Relaxed surfaces of HfTi5Cr6Ge6 (P-62m)

Miller indices refer to the conventional cell with roughly a = 6.7 Å, c = 21.6 Å. A slab's termination, or an adsorbate's site, needn't be the most stable one. Unless it was free, the lattice is the bulk crystal's, which may come from another functional.

A (0001) slab (18 Cr, 18 Ge, 3 Hf and 15 Ti atoms, net moment 33 μB), relaxed in r2SCAN with the first 27 atoms held:
54
Lattice="6.6606 0 0 -3.3303 5.7682 0 0 0 34.7294" pbc="T T F"
Cr 1.676 0 12.812
Cr -0.838 1.452 12.812
Ge 3.33 1.923 12.815
Ge 0 3.845 12.815
Cr 2.492 4.316 12.812
Ge 0 0 14.584
Ti 3.927 0 14.584
Ti 1.367 2.367 14.584
Ti -1.964 3.401 14.584
Cr 1.676 0 16.356
Cr -0.838 1.452 16.356
Ge 3.33 1.923 16.353
Ge 0 3.845 16.353
Cr 2.492 4.316 16.356
Ge 0 0 18.126
Ti 3.927 0 18.125
Ti 1.367 2.367 18.125
Ti -1.964 3.401 18.125
Cr 1.677 0 19.895
Cr -0.839 1.452 19.895
Ge 3.33 1.923 19.895
Ge 0 3.845 19.895
Cr 2.492 4.316 19.895
Ge 0 0 21.664
Ti 3.929 0 21.668
Ti 1.366 2.366 21.668
Ti -1.964 3.402 21.668
Ge 0 0 7.279
Ti 4.018 0 7.723
Ti 1.321 2.289 7.723
Ti -2.009 3.479 7.723
Cr 1.659 0 9.185
Cr -0.83 1.437 9.185
Cr 2.501 4.331 9.185
Ge 3.33 1.923 9.343
Ge 0 3.845 9.343
Ge 0 0 11.008
Ti 3.94 0 11.083
Ti 1.36 2.356 11.083
Ti -1.97 3.412 11.083
Cr 1.65 0 23.437
Cr -0.825 1.429 23.437
Ge 3.33 1.923 23.416
Ge 0 3.845 23.416
Cr 2.506 4.34 23.437
Ge 0 0 25.339
Hf 3.903 0 25.303
Hf 1.379 2.389 25.303
Hf -1.951 3.38 25.303
Cr 1.699 0 27.268
Cr -0.849 1.471 27.268
Ge 3.33 1.923 27.254
Ge 0 3.845 27.254
Cr 2.481 4.297 27.268

A (0001) slab (18 Cr, 18 Ge, 3 Hf and 15 Ti atoms, net moment 31.5 μB), relaxed in r2SCAN with the first 27 atoms held:
54
Lattice="6.6606 0 0 -3.3303 5.7682 0 0 0 34.7134" pbc="T T F"
Cr 1.677 0 12.812
Cr -0.839 1.452 12.812
Ge 3.33 1.923 12.811
Ge 0 3.845 12.811
Cr 2.492 4.316 12.812
Ge 0 0 14.58
Ti 3.929 0 14.584
Ti 1.366 2.366 14.584
Ti -1.964 3.402 14.584
Ge 3.33 1.923 16.337
Ge 0 3.845 16.337
Cr 1.646 0 16.37
Cr -0.823 1.426 16.37
Cr 2.507 4.343 16.37
Ge 0 0 18.241
Hf 3.906 0 18.241
Hf 1.377 2.386 18.241
Hf -1.953 3.382 18.241
Cr 1.646 0 20.113
Cr -0.823 1.426 20.113
Ge 3.33 1.923 20.146
Ge 0 3.845 20.146
Cr 2.507 4.343 20.113
Ge 0 0 21.902
Ti 3.929 0 21.899
Ti 1.366 2.366 21.899
Ti -1.964 3.402 21.899
Ge 0 0 7.284
Ti 4.017 0 7.724
Ti 1.322 2.289 7.724
Ti -2.008 3.479 7.724
Cr 1.658 0 9.188
Cr -0.829 1.436 9.188
Cr 2.501 4.332 9.188
Ge 3.33 1.923 9.341
Ge 0 3.845 9.341
Ge 0 0 11.01
Ti 3.939 0 11.081
Ti 1.361 2.357 11.081
Ti -1.969 3.411 11.081
Cr 1.666 0 23.67
Cr -0.833 1.443 23.67
Ge 3.33 1.923 23.677
Ge 0 3.845 23.677
Cr 2.497 4.325 23.67
Ti 3.946 0 25.408
Ti 1.357 2.351 25.408
Ti -1.973 3.418 25.408
Ge 0 0 25.501
Cr 1.765 0 27.243
Cr -0.882 1.528 27.243
Ge 3.33 1.923 27.232
Ge 0 3.845 27.232
Cr 2.448 4.24 27.243
